Relaxed structures from a DFT study of an O vacancy holding one H in amorphous In-Ga-Zn oxide (In:Ga:Zn = 2:1:1)

They can include metastable forms and reference structures, such as a clean host or a free molecule. Learned potentials proposed many of the starting structures, and made any amorphous part.

A periodic cell (Ga18HIn36O98Zn18, charge +1), relaxed in r2SCAN:
171
Lattice="13.1901 0 0 0 13.1901 0 0 0 13.1901" pbc="T T T"
O 1.96 1.355 0.111
O 12.992 12.928 0.067
In 7.05 2.072 0.221
O 6.49 4.089 0.162
O 11.03 1.798 0.334
O 4.379 6.481 0.256
O 1.295 10.328 0.326
O 2.837 4.27 0.451
Ga 9.331 4.881 0.54
O 10.037 11.434 0.479
In 5.703 11.568 0.614
O 11.142 4.969 0.706
In 9.83 9.467 0.709
Zn 4.713 4.487 0.831
O 4.744 2.296 1.04
Zn 7.133 7.306 1.007
O 11.864 8.797 1.091
O 4.226 10.122 1.131
Ga 1.951 2.903 1.193
O 8.714 3.21 1.233
O 0.135 3.275 1.19
O 1.966 7.125 1.438
Zn 12.437 1.552 1.634
In 3.875 8.119 1.561
In 0.59 11.827 1.687
O 8.257 5.817 1.846
Zn 9.854 1.821 1.965
O 8.502 8.53 2.001
O 4.465 12.831 2.032
O 7.104 1.102 2.138
O 7.135 11.322 2.167
Ga 5.255 1.244 2.44
O 5.834 7.885 2.503
In 11.983 4.56 2.583
In 7.432 4.027 2.723
O 9.768 0.062 2.771
Zn 6.872 9.53 2.828
O 13.164 0.342 2.917
O 2.462 2.468 2.891
O 5.469 4.65 2.864
Ga 12.127 9.084 2.931
O 12.301 10.906 2.931
Ga 8 12.801 2.859
O 2.016 11.258 3.029
O 11.238 2.684 3.069
In 9.107 6.987 3.432
Ga 3.6 12.038 3.439
In 1.686 6.697 3.459
O 3.153 8.247 3.537
O 0.503 4.96 3.692
O 10.796 5.853 3.755
O 0.027 7.969 3.862
O 10.549 8.585 3.946
In 11.446 12.625 3.943
Zn 1.365 1.31 3.986
In 3.799 3.593 4.024
In 5.256 6.506 3.984
O 5.156 1.954 4.086
O 4.732 10.779 4.227
O 8.313 3.016 4.28
O 3.371 5.597 4.329
Zn 9.36 9.879 4.635
O 7.476 9.762 4.724
O 7.57 12.954 4.68
O 2.724 13.173 4.724
Zn 10.239 2.75 4.764
O 7.404 6.631 4.785
Zn 1.288 11.611 4.808
Ga 3.706 9.331 4.868
In 11.849 7.079 5.219
In 6.808 1.975 5.331
O 10.319 11.311 5.307
O 10.702 0.907 5.45
O 0.626 2.108 5.564
In 0.31 4.128 5.613
O 4.807 7.913 5.577
In 6.24 11.454 5.567
O 2.342 10.225 5.717
O 12.909 12.26 5.654
O 3.184 2.96 5.96
O 11.454 3.73 5.959
O 5.975 3.882 6.114
In 6.9 8.375 6.208
In 9.181 12.919 6.247
O 0.214 6.083 6.342
O 5.279 0.024 6.352
Zn 12.417 1.095 6.396
Zn 7.363 5.282 6.439
In 3.345 0.877 6.566
O 10.324 6.512 6.588
O 12.046 8.701 6.819
In 11.898 10.807 6.797
O 7.826 1.298 7.028
O 5.614 9.959 6.999
Ga 4.422 3.72 7.11
O 8.761 4.14 7.075
Ga 10.494 4.756 7.123
H 8.785 8.993 7.125
O 7.708 11.708 7.218
O 6.536 6.795 7.508
In 4.238 7.193 7.484
Zn 0.507 7.545 7.557
In 2.146 10.495 7.705
Zn 10.252 7.946 7.808
O 2.34 8.232 7.797
O 10.437 11.934 7.945
O 3.927 5.218 8.039
O 2.485 12.709 7.988
In 6.4 0.027 8.088
O 4.507 2.135 8.1
O 12.659 1.093 8.292
O 0.158 10.905 8.408
In 8.247 2.697 8.541
In 8.765 10.484 8.636
O 11.236 4.471 8.816
Zn 0.625 12.919 8.857
O 9.988 1.661 8.96
In 5.323 10.05 9.076
Zn 7.105 7.259 9.348
O 4.62 8.129 9.297
O 10.549 9.32 9.292
O 9.079 7.019 9.43
Ga 10.146 13.093 9.374
In 11.881 2.563 9.512
O 0.347 7.883 9.538
O 3.113 10.402 9.531
O 7.275 9.322 9.627
O 5.459 12.078 9.599
O 6.718 1.391 9.675
Zn 12.534 9.669 9.72
O 8.053 4.216 9.839
Ga 4.994 2.172 9.877
O 8.613 12.185 9.868
Zn 4.25 5.282 9.961
In 2.548 8.297 10.068
In 3.302 12.424 10.17
In 9.872 5.154 10.337
Ga 10.02 8.102 10.644
O 5.119 3.754 10.702
O 5.925 6.396 10.672
O 1.256 12.794 10.673
O 3.798 1.166 10.784
O 11.014 0.186 10.994
O 3.126 6.449 10.974
O 11.218 6.757 11.027
Ga 13.022 6.761 10.978
O 13.147 2.258 11.234
O 10.68 3.311 11.25
In 7.135 12.881 11.155
In 6.883 4.733 11.441
O 12.225 10.043 11.612
O 0.431 5.2 11.718
Zn 7.378 9.385 11.652
Ga 10.159 1.633 11.947
Ga 4.865 7.421 11.886
O 3.571 8.895 11.878
Ga 0.752 0.781 11.97
O 8.395 1.271 12.026
O 9.205 8.838 12.046
O 8.755 5.511 12.149
O 0.852 7.812 12.12
O 6.851 11.105 12.177
In 11.454 11.853 12.341
O 3.656 11.978 12.306
In 12.351 3.756 12.559
O 6.352 8.193 12.733
O 5.951 0.364 12.775
In 2.128 6.056 12.84
In 3.917 0.89 12.853
Ga 3.053 10.354 12.894
Ga 13.173 9.144 12.971

A periodic cell (Ga18HIn36O98Zn18, charge +1), relaxed in HSE06:
171
Lattice="13.1901 0 0 0 13.1901 0 0 0 13.1901" pbc="T T T"
O 1.98 1.375 0.091
O 6.473 4.06 0.097
O 13.026 12.905 0.06
In 7.047 2.068 0.216
O 4.379 6.498 0.255
O 1.305 10.324 0.349
O 11.005 1.729 0.354
O 2.839 4.279 0.442
Ga 9.31 4.864 0.535
O 10.053 11.4 0.492
In 5.708 11.566 0.623
O 11.123 4.941 0.702
In 9.842 9.444 0.699
Zn 4.721 4.482 0.816
O 4.75 2.278 1.039
Zn 7.121 7.306 1.005
O 11.863 8.805 1.106
O 4.242 10.104 1.102
Ga 1.952 2.913 1.179
O 8.684 3.208 1.244
O 0.133 3.279 1.177
O 1.988 7.113 1.439
In 3.871 8.121 1.57
Zn 12.421 1.583 1.665
In 0.591 11.829 1.701
O 8.254 5.804 1.852
Zn 9.832 1.805 1.967
O 8.511 8.512 1.987
O 7.122 1.078 2.119
O 4.488 12.823 2.054
O 7.133 11.313 2.167
Ga 5.283 1.235 2.432
O 5.825 7.884 2.507
In 11.961 4.578 2.575
O 9.77 0.047 2.799
In 7.445 4.028 2.751
Zn 6.902 9.518 2.83
O 13.156 0.345 2.922
O 2.454 2.491 2.881
O 5.492 4.645 2.859
Ga 12.12 9.088 2.944
O 12.317 10.905 2.946
Ga 8.005 12.784 2.862
O 2.023 11.297 3.034
O 11.216 2.709 3.055
In 1.679 6.702 3.444
In 9.102 6.989 3.421
O 3.132 8.261 3.533
Ga 3.606 12.059 3.459
O 0.468 4.99 3.684
O 10.787 5.873 3.748
O 0.016 7.963 3.863
Zn 1.372 1.328 3.993
In 3.807 3.583 4.008
In 5.256 6.498 3.968
O 10.539 8.583 3.95
In 11.454 12.616 3.953
O 5.191 1.97 4.067
O 8.301 3.004 4.293
O 3.379 5.59 4.274
O 4.72 10.793 4.256
O 2.735 0.001 4.742
O 7.482 9.747 4.731
Zn 9.373 9.867 4.697
O 7.572 12.932 4.68
Zn 10.24 2.738 4.765
O 7.395 6.631 4.768
Zn 1.299 11.62 4.82
Ga 3.692 9.337 4.863
In 11.843 7.085 5.221
O 10.334 11.314 5.325
In 6.803 1.978 5.353
O 10.708 0.897 5.454
O 0.6 2.155 5.54
In 0.263 4.154 5.594
O 4.784 7.903 5.566
In 6.247 11.454 5.569
O 2.346 10.231 5.735
O 12.91 12.258 5.663
O 3.213 2.937 5.929
O 11.428 3.746 5.959
O 5.978 3.865 6.143
In 6.868 8.366 6.181
In 9.185 12.914 6.232
O 0.194 6.088 6.347
O 5.312 0.028 6.376
Zn 12.428 1.111 6.397
Zn 7.35 5.279 6.453
In 3.381 0.869 6.579
O 10.343 6.514 6.602
O 12.043 8.723 6.819
In 11.902 10.823 6.817
O 7.845 1.29 7.024
O 5.634 9.956 6.987
Ga 4.404 3.72 7.103
O 8.755 4.147 7.097
Ga 10.484 4.761 7.138
H 8.81 9.028 7.119
O 7.726 11.698 7.202
O 6.535 6.812 7.492
In 4.223 7.198 7.469
Zn 0.5 7.553 7.565
In 2.136 10.506 7.712
Zn 10.261 7.958 7.809
O 2.336 8.237 7.798
O 3.914 5.232 8.01
O 10.434 11.93 7.964
O 2.498 12.71 7.981
O 4.456 2.149 8.101
In 6.449 13.185 8.098
O 12.682 1.127 8.293
O 0.161 10.911 8.415
In 8.262 2.686 8.54
In 8.766 10.48 8.631
O 11.219 4.45 8.828
Zn 0.649 12.949 8.852
O 9.99 1.653 8.984
In 5.329 10.05 9.051
Zn 7.095 7.274 9.339
O 4.622 8.136 9.264
O 10.543 9.315 9.31
O 9.067 7.006 9.439
Ga 10.122 13.084 9.387
In 11.875 2.558 9.523
O 3.127 10.406 9.512
O 6.711 1.386 9.65
O 0.367 7.894 9.563
O 7.273 9.336 9.623
O 5.463 12.064 9.584
Zn 12.532 9.678 9.741
O 8.563 12.2 9.832
Ga 4.993 2.167 9.855
O 8.073 4.181 9.853
Zn 4.225 5.29 9.944
In 2.569 8.298 10.046
In 3.316 12.418 10.17
In 9.868 5.142 10.347
O 5.123 3.763 10.639
Ga 10.008 8.083 10.642
O 5.91 6.401 10.664
O 1.287 12.824 10.662
O 3.835 1.146 10.787
O 10.976 0.156 11.011
O 3.112 6.46 10.969
O 11.219 6.747 11.003
Ga 13.023 6.767 10.991
O 13.127 2.245 11.245
In 7.128 12.885 11.164
O 10.688 3.302 11.273
In 6.872 4.735 11.404
O 12.241 10.069 11.635
O 0.434 5.201 11.719
Zn 7.385 9.402 11.656
Ga 4.863 7.428 11.888
O 3.56 8.898 11.856
Ga 0.765 0.781 11.973
O 8.384 1.272 12.023
Ga 10.153 1.625 11.957
O 9.211 8.83 12.046
O 8.744 5.492 12.145
O 0.818 7.795 12.166
O 6.857 11.12 12.19
O 3.647 11.978 12.305
In 11.46 11.865 12.374
In 12.361 3.763 12.552
O 6.359 8.187 12.715
O 5.95 0.357 12.783
In 3.925 0.885 12.847
In 2.132 6.063 12.838
Ga 3.053 10.351 12.889
Ga 13.174 9.156 12.987

A periodic cell (Ga18HIn36O98Zn18, net moment 1 μB), relaxed in r2SCAN:
171
Lattice="13.1901 0 0 0 13.1901 0 0 0 13.1901" pbc="T T T"
O 6.431 4.113 0.016
O 12.955 12.938 0.022
O 1.944 1.34 0.11
O 4.363 6.498 0.215
In 7.029 2.148 0.269
O 1.321 10.352 0.287
O 10.889 1.78 0.397
O 2.813 4.266 0.444
O 10.031 11.423 0.484
Ga 9.253 4.883 0.566
In 5.716 11.59 0.58
O 11.082 4.957 0.721
Zn 4.711 4.474 0.806
In 9.85 9.46 0.769
O 4.758 2.304 1.048
Zn 7.173 7.342 1.017
O 11.907 8.807 1.056
O 4.245 10.126 1.099
Ga 1.895 2.905 1.166
O 0.08 3.265 1.174
O 8.585 3.294 1.377
O 1.975 7.136 1.416
In 3.889 8.127 1.54
In 0.597 11.877 1.632
Zn 12.323 1.579 1.661
O 8.279 5.903 1.835
O 4.454 12.86 1.995
O 7.118 1.032 2.094
Zn 9.722 1.873 2.066
O 8.505 8.578 2.068
O 7.131 11.31 2.119
Ga 5.299 1.246 2.436
O 5.841 7.889 2.498
In 11.928 4.57 2.596
O 9.766 0.051 2.789
O 5.383 4.608 2.772
Zn 6.845 9.552 2.841
Ga 8.008 12.761 2.837
O 13.139 0.363 2.889
O 2.409 2.456 2.857
Ga 12.198 9.101 2.895
O 12.348 10.924 2.88
In 7.45 4.239 3.014
O 2.009 11.293 2.981
O 11.198 2.697 3.102
In 1.696 6.683 3.437
Ga 3.581 12.08 3.399
In 9.073 7.016 3.532
O 3.181 8.236 3.522
O 0.491 4.944 3.65
O 10.764 5.843 3.811
O 0.087 7.978 3.839
In 3.773 3.585 3.928
In 5.22 6.476 3.932
O 10.661 8.618 3.874
In 11.448 12.585 3.925
Zn 1.34 1.293 3.972
O 5.165 1.967 4.072
O 4.705 10.824 4.185
O 8.315 2.865 4.301
O 3.347 5.592 4.336
O 7.277 5.909 4.478
Zn 9.329 9.732 4.682
O 7.389 9.915 4.711
O 7.547 12.962 4.652
O 2.725 13.181 4.718
Zn 10.223 2.727 4.831
Ga 3.734 9.349 4.828
Zn 1.284 11.591 4.771
In 11.876 7.109 5.186
H 8.662 7.923 5.288
O 10.307 11.231 5.285
O 10.724 0.863 5.439
In 6.787 1.859 5.368
O 4.913 7.957 5.508
In 6.172 11.526 5.54
O 0.68 2.082 5.594
In 0.366 4.116 5.582
O 12.911 12.239 5.623
O 2.351 10.217 5.675
O 3.203 3.011 5.875
O 11.527 3.662 6
In 9.19 12.853 6.187
O 0.275 6.088 6.274
In 6.931 8.56 6.28
O 5.324 0.135 6.392
Zn 12.408 1.129 6.394
O 6.096 3.668 6.412
Zn 7.375 5.212 6.388
In 3.318 0.915 6.559
O 10.476 6.502 6.673
O 12.103 8.709 6.802
In 11.892 10.81 6.784
O 7.916 1.212 7.04
O 8.852 4.135 7.006
O 5.495 10.038 7.005
Ga 4.39 3.713 7.108
Ga 10.579 4.732 7.14
O 7.703 11.627 7.137
O 6.615 6.83 7.402
In 4.268 7.238 7.394
Zn 0.553 7.536 7.506
O 2.362 8.251 7.748
In 2.169 10.506 7.666
O 3.936 5.279 7.948
Zn 10.456 7.89 7.909
O 10.436 11.953 7.947
O 2.477 12.701 7.963
O 4.196 2.176 8.142
In 6.514 13.14 8.12
O 12.627 1.084 8.297
O 0.172 10.909 8.379
In 8.203 2.735 8.453
In 8.778 10.476 8.614
O 11.295 4.489 8.85
Zn 0.615 12.912 8.824
O 9.961 1.734 8.982
In 5.303 10.067 9.105
O 4.629 8.128 9.226
Zn 7.133 7.265 9.289
O 10.593 9.308 9.304
Ga 10.088 13.155 9.33
O 9.104 7.042 9.448
In 11.874 2.563 9.528
O 0.36 7.872 9.494
O 3.094 10.409 9.523
O 6.646 1.452 9.599
O 7.265 9.33 9.627
O 5.433 12.098 9.604
O 8.063 4.286 9.729
Zn 12.583 9.681 9.705
O 8.474 12.296 9.711
Ga 4.911 2.183 9.828
Zn 4.244 5.349 9.877
In 2.568 8.296 10.027
In 3.287 12.449 10.154
In 9.882 5.156 10.338
O 5.104 3.803 10.554
O 5.939 6.44 10.632
O 1.243 12.815 10.648
Ga 10.033 8.11 10.681
O 3.783 1.178 10.817
O 3.103 6.452 10.927
O 10.904 0.177 10.994
O 11.239 6.766 11.036
Ga 13.045 6.774 10.955
In 7.105 12.961 11.152
O 13.117 2.266 11.256
O 10.67 3.317 11.267
In 6.875 4.724 11.334
O 12.243 10.064 11.584
O 0.427 5.218 11.727
Zn 7.401 9.413 11.657
O 3.627 8.911 11.823
Ga 4.91 7.439 11.877
Ga 0.744 0.789 11.957
O 8.328 1.372 11.994
Ga 10.11 1.65 11.965
O 8.747 5.468 12.126
O 0.885 7.843 12.075
O 9.227 8.864 12.077
O 6.871 11.147 12.132
In 11.42 11.85 12.32
O 3.661 11.984 12.284
In 12.317 3.798 12.562
O 6.38 8.217 12.743
O 5.947 0.391 12.783
In 2.15 6.065 12.815
In 3.914 0.892 12.879
Ga 0.009 9.167 12.936
Ga 3.078 10.351 12.857

A periodic cell (Ga18HIn36O98Zn18, net moment 1 μB), relaxed in HSE06:
171
Lattice="13.1901 0 0 0 13.1901 0 0 0 13.1901" pbc="T T T"
O 12.996 12.914 0.013
O 1.966 1.362 0.085
O 4.362 6.517 0.207
In 7.032 2.135 0.257
O 1.335 10.347 0.308
O 10.874 1.708 0.414
O 2.816 4.274 0.424
O 10.057 11.389 0.504
Ga 9.243 4.872 0.565
In 5.724 11.589 0.597
O 11.073 4.933 0.71
Zn 4.714 4.462 0.799
In 9.867 9.435 0.758
O 4.756 2.281 1.039
Zn 7.169 7.341 1.025
Ga 1.904 2.915 1.15
O 11.913 8.818 1.071
O 4.265 10.103 1.068
O 0.085 3.269 1.156
O 8.565 3.293 1.374
O 2.002 7.12 1.42
In 3.89 8.125 1.552
In 0.599 11.879 1.646
Zn 12.317 1.611 1.687
O 8.282 5.893 1.842
O 4.475 12.847 2.019
O 7.132 1.02 2.078
Zn 9.71 1.862 2.057
O 8.519 8.563 2.056
O 7.129 11.309 2.133
Ga 5.317 1.239 2.424
O 5.835 7.883 2.51
In 11.909 4.594 2.583
O 9.767 0.044 2.816
O 2.407 2.485 2.848
O 5.39 4.597 2.765
Zn 6.878 9.541 2.846
Ga 8.011 12.757 2.846
O 13.132 0.367 2.893
Ga 12.199 9.109 2.907
O 12.368 10.929 2.898
In 7.446 4.241 3.016
O 2.018 11.325 2.986
O 11.178 2.729 3.083
In 1.692 6.688 3.425
Ga 3.587 12.098 3.424
In 9.074 7.019 3.526
O 3.168 8.246 3.521
O 0.457 4.978 3.64
O 10.768 5.874 3.795
O 0.085 7.977 3.843
In 3.785 3.571 3.93
In 5.219 6.463 3.927
O 10.664 8.629 3.88
In 11.452 12.582 3.935
Zn 1.344 1.319 3.973
O 5.189 1.966 4.055
O 4.695 10.838 4.22
O 8.301 2.879 4.304
O 3.351 5.583 4.297
O 7.258 5.906 4.471
O 2.724 0.008 4.73
Zn 9.346 9.731 4.726
O 7.397 9.899 4.725
O 7.549 12.959 4.658
Zn 10.218 2.721 4.818
Ga 3.723 9.353 4.828
Zn 1.287 11.594 4.777
In 11.867 7.126 5.187
H 8.659 7.895 5.256
O 10.31 11.247 5.304
O 10.723 0.863 5.444
In 6.788 1.871 5.371
O 4.887 7.948 5.509
In 6.191 11.522 5.543
O 0.635 2.145 5.551
In 0.294 4.152 5.559
O 12.907 12.235 5.628
O 2.353 10.224 5.693
O 3.229 2.968 5.863
O 11.481 3.691 5.994
In 9.191 12.864 6.19
O 0.247 6.098 6.281
In 6.909 8.547 6.264
O 5.34 0.12 6.398
Zn 12.412 1.153 6.392
O 6.069 3.673 6.379
Zn 7.353 5.204 6.383
In 3.355 0.896 6.565
O 10.48 6.51 6.676
O 12.09 8.733 6.803
In 11.887 10.828 6.798
O 7.913 1.224 7.038
O 8.825 4.149 7.047
O 5.53 10.036 6.996
Ga 4.38 3.704 7.103
O 7.714 11.648 7.143
Ga 10.549 4.746 7.154
O 6.611 6.842 7.389
In 4.25 7.231 7.384
Zn 0.539 7.548 7.516
O 2.356 8.252 7.748
In 2.153 10.514 7.674
O 3.928 5.278 7.928
Zn 10.429 7.912 7.896
O 10.434 11.953 7.962
O 2.49 12.7 7.954
O 4.207 2.17 8.137
In 6.522 13.139 8.12
O 12.667 1.13 8.289
O 0.17 10.918 8.383
In 8.23 2.717 8.47
In 8.768 10.471 8.605
Zn 0.639 12.942 8.817
O 11.263 4.463 8.858
O 9.97 1.705 9
In 5.308 10.066 9.079
O 4.631 8.133 9.193
Zn 7.117 7.281 9.283
O 10.581 9.301 9.318
Ga 10.074 13.128 9.357
In 11.867 2.556 9.535
O 9.085 7.022 9.461
O 0.376 7.889 9.519
O 3.107 10.411 9.502
O 6.654 1.433 9.595
O 7.257 9.341 9.63
O 5.438 12.085 9.585
Zn 12.572 9.691 9.72
O 8.469 12.269 9.728
Ga 4.928 2.179 9.817
O 8.084 4.23 9.773
Zn 4.215 5.347 9.873
In 2.588 8.294 10.004
In 3.303 12.441 10.153
In 9.875 5.142 10.354
O 5.115 3.811 10.504
O 5.921 6.445 10.63
O 1.275 12.845 10.633
Ga 10.02 8.091 10.675
O 3.821 1.16 10.81
O 3.071 6.455 10.911
O 10.893 0.155 11.012
O 11.239 6.756 11.011
Ga 13.046 6.783 10.967
In 7.105 12.948 11.16
O 13.105 2.257 11.258
O 10.679 3.305 11.29
In 6.863 4.736 11.318
O 12.26 10.095 11.603
O 0.429 5.223 11.726
Zn 7.414 9.428 11.665
O 3.623 8.911 11.799
Ga 4.918 7.455 11.884
Ga 0.757 0.791 11.955
O 8.331 1.351 12.001
Ga 10.113 1.639 11.976
O 8.736 5.458 12.13
O 0.856 7.83 12.117
O 9.238 8.855 12.077
O 6.871 11.155 12.153
O 3.651 11.983 12.279
In 11.427 11.863 12.355
In 12.336 3.805 12.55
O 6.397 8.208 12.732
O 5.947 0.379 12.787
In 2.156 6.074 12.81
In 3.923 0.884 12.864
Ga 0.013 9.183 12.948
Ga 3.083 10.347 12.851
O 6.412 4.074 13.16

A periodic cell (Ga18HIn36O98Zn18, charge -1), relaxed in r2SCAN:
171
Lattice="13.1901 0 0 0 13.1901 0 0 0 13.1901" pbc="T T T"
O 12.94 12.966 0.012
O 1.931 1.327 0.134
O 4.333 6.507 0.2
In 7.005 2.133 0.267
O 1.319 10.368 0.279
O 10.845 1.809 0.407
O 2.787 4.253 0.381
O 10.022 11.483 0.405
Ga 9.198 4.851 0.604
In 5.75 11.573 0.624
O 11.031 4.946 0.743
In 9.849 9.52 0.674
Zn 4.677 4.479 0.77
Zn 7.174 7.318 1.026
O 11.895 8.872 1.024
O 4.763 2.277 1.052
O 4.255 10.114 1.098
Ga 1.884 2.914 1.162
O 0.068 3.27 1.161
O 8.511 3.283 1.421
O 1.998 7.136 1.44
In 3.91 8.115 1.569
In 0.624 11.925 1.613
Zn 12.29 1.594 1.654
O 8.242 5.872 1.905
O 8.549 8.574 1.951
O 4.486 12.854 2.035
O 7.134 0.972 2.064
Zn 9.689 1.901 2.113
O 7.175 11.263 2.147
Ga 5.332 1.247 2.451
O 5.866 7.869 2.513
In 11.959 4.584 2.59
O 5.274 4.667 2.68
O 9.792 0.058 2.792
O 2.439 2.462 2.842
Ga 8.042 12.738 2.836
O 13.172 0.416 2.876
Ga 12.218 9.162 2.857
Zn 6.909 9.492 2.869
O 12.375 10.983 2.857
O 2.022 11.318 2.975
O 11.187 2.727 3.112
In 7.327 4.204 3.082
In 9.23 7.064 3.391
Ga 3.602 12.069 3.428
In 1.695 6.701 3.468
O 0.556 4.909 3.596
O 3.232 8.225 3.564
O 10.903 5.933 3.79
O 0.096 8.011 3.762
In 3.776 3.627 3.906
O 10.681 8.717 3.856
In 11.494 12.641 3.924
Zn 1.371 1.324 3.984
O 5.316 2.118 4.02
In 5.163 6.507 3.99
O 4.743 10.823 4.195
O 8.323 2.829 4.318
O 3.3 5.601 4.415
O 6.926 5.587 4.647
Zn 9.353 9.831 4.62
O 7.577 12.937 4.646
O 2.76 0.012 4.72
O 7.453 9.857 4.734
Zn 1.299 11.586 4.77
Zn 10.225 2.774 4.862
H 8.442 7.577 4.897
Ga 3.793 9.346 4.881
In 11.91 7.253 5.222
O 10.364 11.284 5.268
O 10.771 0.909 5.44
In 6.816 1.812 5.418
In 6.223 11.497 5.541
O 0.731 2.157 5.596
In 0.35 4.184 5.556
O 4.966 8 5.562
O 12.956 12.298 5.622
O 2.408 10.257 5.681
O 3.391 2.955 5.855
O 11.527 3.743 6.001
O 0.326 6.151 6.213
In 9.245 12.87 6.184
O 5.375 0.145 6.394
Zn 12.464 1.169 6.385
Zn 7.295 5.166 6.495
In 7.097 8.597 6.465
In 3.35 0.884 6.585
O 12.41 8.848 6.612
O 10.562 6.625 6.745
O 6.253 3.434 6.849
In 11.923 10.843 6.773
O 8.893 4.221 7.019
O 5.541 10.067 7.033
O 7.985 1.164 7.053
O 7.746 11.622 7.105
Ga 4.438 3.64 7.208
Ga 10.609 4.835 7.158
In 4.303 7.205 7.402
O 6.547 6.786 7.467
Zn 0.563 7.604 7.475
Zn 9.591 7.892 7.732
In 2.136 10.492 7.673
O 2.403 8.252 7.751
O 10.439 11.974 7.942
O 3.94 5.24 7.957
O 2.469 12.681 7.969
In 6.572 13.099 8.137
O 4.039 2.134 8.227
O 12.645 1.129 8.289
In 8.115 2.788 8.378
O 0.162 10.945 8.402
In 8.771 10.437 8.565
Zn 0.598 12.929 8.826
O 11.294 4.518 8.871
O 9.907 1.768 8.971
In 5.269 10.082 9.116
O 4.651 8.122 9.244
O 10.555 9.307 9.225
Ga 10.027 13.184 9.302
Zn 6.981 7.305 9.353
In 11.826 2.573 9.519
O 8.97 7.033 9.48
O 0.365 7.885 9.484
O 3.075 10.403 9.534
O 6.618 1.435 9.593
Zn 12.511 9.643 9.63
O 5.413 12.11 9.613
O 8.06 4.27 9.742
O 7.22 9.365 9.66
O 8.425 12.289 9.668
Ga 4.887 2.138 9.85
Zn 4.168 5.313 9.909
In 2.563 8.28 10.011
In 3.261 12.449 10.161
In 9.854 5.159 10.352
O 5.089 3.781 10.522
Ga 10.034 8.128 10.587
O 5.866 6.408 10.685
O 1.222 12.838 10.651
O 3.76 1.161 10.868
O 2.991 6.418 10.891
Ga 13.022 6.782 10.931
O 10.867 0.201 10.962
O 11.209 6.776 10.993
In 7.087 12.942 11.157
O 13.085 2.281 11.258
O 10.638 3.318 11.271
In 6.853 4.698 11.321
O 12.248 10.086 11.534
O 0.372 5.236 11.746
Zn 7.408 9.413 11.656
O 3.618 8.893 11.82
Ga 4.917 7.464 11.908
Ga 0.74 0.822 11.955
O 8.302 1.361 11.993
Ga 10.081 1.651 11.967
O 9.246 8.883 12.001
O 0.849 7.843 12.083
O 8.715 5.448 12.158
O 6.894 11.143 12.17
In 11.442 11.873 12.258
O 3.638 11.969 12.286
In 12.274 3.808 12.563
O 5.934 0.359 12.794
In 2.114 6.084 12.819
O 6.394 8.219 12.758
In 3.903 0.853 12.918
Ga 13.187 9.204 12.9
Ga 3.082 10.335 12.863
O 6.397 4.089 13.183
